Relaxed point defects in Li4SiTeS3 (Pnma)

Each is one defect in a periodic cell, named by the atoms that it adds and removes. Nearby atoms may have rearranged, and its site needn't be the most stable one. Unless it was free, the lattice is the bulk crystal's, which may come from another functional.

P in place of one S atom (Li32PS23Si8Te8, charge +1), loosely relaxed in r2SCAN:
72
Lattice="0 7.9627 -6.5441 0 7.9627 6.5441 13.9313 0 0" pbc="T T T"
Li 2.572 7.668 -5.653
S 11.882 7.783 -5.128
S 4.879 7.731 -4.969
S 7.865 5.947 -4.847
Te 1.574 9.915 -4.52
Si 12.775 5.977 -4.412
Li 9.65 7.762 -4.31
Li 12.664 9.939 -4.014
Li 7.019 8.039 -3.631
Li 3.825 8.367 -2.916
Li 1.344 5.951 -2.514
Li 4.157 11.572 -2.501
Li 4.388 3.866 -2.173
Si 1.173 9.932 -2.042
S 9.044 3.813 -1.853
Te 12.585 5.955 -1.932
S 9.219 8.054 -1.888
S 8.895 11.569 -1.865
S 13.07 1.988 -1.478
P 5.898 9.319 -1.5
S 13.032 9.939 -1.514
S 2.139 3.78 -1.384
Te 5.579 13.646 -1.401
Te 5.719 6.769 -1.288
S 2.089 8.144 -1.317
S 2.087 11.733 -1.348
Si 8.137 2.035 -1.106
Si 8.122 9.699 -1.12
Li 11.319 3.763 -1.014
Li 11.396 8.156 -0.983
Li 11.208 11.667 -0.99
Li 8.316 13.853 -0.777
Li 8.507 6.01 -0.7
Li 13.92 4.027 -0.079
Li 13.89 11.957 -0.008
Li 0.002 7.935 0.057
Li 5.619 2.047 0.688
Li 2.55 4.249 1.011
Li 5.535 9.966 0.979
Li 2.608 12.136 1.036
Li 2.619 7.781 1.099
Si 5.818 13.845 1.068
Si 5.836 6.231 1.242
Te 8.33 2.049 1.383
S 11.864 4.146 1.404
S 11.809 7.721 1.424
Te 8.389 9.909 1.369
S 11.814 12.174 1.403
S 0.889 5.97 1.55
S 0.902 13.927 1.516
S 4.894 4.354 1.587
S 7.891 6.05 1.795
Te 1.326 9.968 1.934
S 4.842 12.195 1.995
Si 12.754 5.947 2.139
S 4.828 7.858 2.115
Li 9.616 12.157 2.268
Li 9.689 4.162 2.384
Li 9.637 7.774 2.401
Li 12.542 9.957 2.539
Li 7.031 4.099 3.075
Li 7.05 11.809 3.065
Li 7.018 8.076 3.305
Li 1.329 5.951 4.043
Si 1.189 9.96 4.418
Te 12.482 5.925 4.617
Li 4.443 8.102 4.567
S 9.054 8.19 4.773
S 6.076 10.034 4.809
S 2.102 8.156 5.111
Li 11.333 8.175 5.563
Li 13.923 7.918 6.476
